Relaxed structures: In0.1875Ga0.8125Sb/In0.5Al0.0625Ga0.4375As0.375Sb0.625 on InAs(001)

Each layer is strained to the substrate's lattice, and an alloy is one quasirandom cell.

Bulk In0.5Al0.0625Ga0.4375As0.375Sb0.625, strained in its (001) plane (1 Al, 6 As, 7 Ga, 8 In and 10 Sb atoms), relaxed in r2SCAN+rVV10:
32
Lattice="8.6069 0 0 0 8.6069 0 0 0 12.4272" pbc="T T T"
In 8.566 4.269 0.726
Ga 0.115 0.017 0.751
Al 4.384 4.381 0.805
Ga 4.197 8.551 0.823
Sb 6.47 0.077 2.162
As 6.377 4.214 2.231
As 2.147 8.594 2.242
Sb 2.245 4.323 2.368
Ga 2.182 2.007 3.725
Ga 6.416 2.214 3.688
In 6.43 6.381 3.734
Ga 2.176 6.608 3.749
Sb 8.585 2.124 5.183
Sb 4.32 2.047 5.301
Sb 0.09 6.485 5.299
Sb 4.217 6.575 5.42
In 0.062 4.276 6.928
Ga 4.375 0.046 7.038
In 8.514 0.025 7.024
In 4.241 4.27 6.974
As 6.352 8.589 8.515
Sb 2.228 0.077 8.603
Sb 6.477 4.329 8.618
Sb 2.125 4.215 8.753
In 6.51 2.018 10.168
Ga 2.08 2.102 10.258
In 2.182 6.488 10.338
In 6.427 6.596 10.255
As 0.084 2.014 11.69
Sb 4.216 2.137 11.777
As 8.594 6.577 11.794
As 4.325 6.479 11.893

A superlattice of the two layers (2 Al, 8 As, 32 Ga, 14 In and 40 Sb atoms), relaxed in r2SCAN:
96
Lattice="8.6069 0 0 0 8.6069 0 0 0 37.4963" pbc="T T T"
Ga 4.254 4.295 0.728
Ga 4.308 0.034 0.76
In 8.585 0.049 0.795
Ga 0.048 4.273 0.788
Sb 6.423 4.301 2.268
Sb 2.255 0.032 2.396
Sb 6.335 0.011 2.412
Sb 2.184 4.28 2.357
Ga 2.215 2.165 3.937
Ga 6.386 2.19 3.888
Ga 6.391 6.424 3.876
Ga 2.211 6.452 3.881
Sb 8.593 2.157 5.331
Sb 8.603 6.457 5.31
Sb 4.313 2.168 5.548
Sb 4.303 6.445 5.522
In 0 4.313 7.069
Ga 4.304 4.312 7.083
Ga 4.31 8.604 7.092
In 8.602 8.605 7.07
Sb 2.236 0 8.734
Sb 2.25 4.307 8.707
Sb 6.359 4.309 8.709
Sb 6.372 8.606 8.738
Ga 2.206 2.173 10.257
Ga 6.408 2.17 10.256
Ga 2.206 6.437 10.259
Ga 6.408 6.44 10.258
Sb 0.002 2.235 11.724
Sb 0.001 6.371 11.722
Sb 4.309 2.16 11.869
Sb 4.31 6.447 11.866
Ga 4.322 4.306 13.423
Ga 8.596 4.305 13.365
In 0.015 8.604 13.374
Ga 4.302 8.603 13.388
Sb 2.142 4.31 14.917
Sb 6.472 4.303 14.984
Sb 2.251 8.595 15.021
Sb 6.369 8.604 14.995
Ga 6.43 2.13 16.532
Ga 2.181 2.182 16.48
Ga 2.182 6.418 16.521
Ga 6.432 6.473 16.538
Sb 0.031 2.075 17.995
Sb 0.014 6.516 18.031
Sb 4.278 2.173 18.078
Sb 4.3 6.42 18.116
Ga 0.12 0.007 19.619
Ga 4.196 0.01 19.6
Al 4.384 4.275 19.696
In 8.556 4.278 19.693
Sb 6.451 0.063 21.01
As 2.17 0.007 21.09
As 6.355 4.199 21.157
Sb 2.26 4.305 21.279
Ga 2.182 1.997 22.63
Ga 6.415 2.182 22.584
In 6.397 6.388 22.628
Ga 2.201 6.62 22.62
Sb 8.584 2.111 24.085
Sb 4.321 2.03 24.207
Sb 0.092 6.489 24.159
Sb 4.207 6.579 24.336
In 0.071 4.284 25.817
In 8.516 0.01 25.923
In 4.24 4.262 25.881
Ga 4.376 0.044 25.957
As 6.359 8.584 27.424
Sb 2.226 0.071 27.515
Sb 6.483 4.331 27.521
Sb 2.124 4.212 27.67
In 6.509 2.015 29.076
Ga 2.079 2.09 29.177
In 6.425 6.597 29.172
In 2.184 6.492 29.261
As 0.08 2.004 30.605
Sb 4.217 2.123 30.704
As 8.591 6.59 30.714
As 4.328 6.496 30.824
In 8.556 4.268 32.043
Ga 0.113 0.021 32.121
Al 4.39 4.384 32.136
Ga 4.197 8.553 32.224
Sb 6.483 0.089 33.57
As 6.382 4.212 33.56
As 2.131 8.593 33.65
Sb 2.236 4.331 33.664
Ga 2.172 2.068 35.073
Ga 6.422 2.253 35.075
In 6.454 6.356 35.091
Ga 2.146 6.555 35.12
Sb 8.603 2.247 36.585
Sb 4.296 2.15 36.664
Sb 0.082 6.379 36.723
Sb 4.22 6.484 36.746
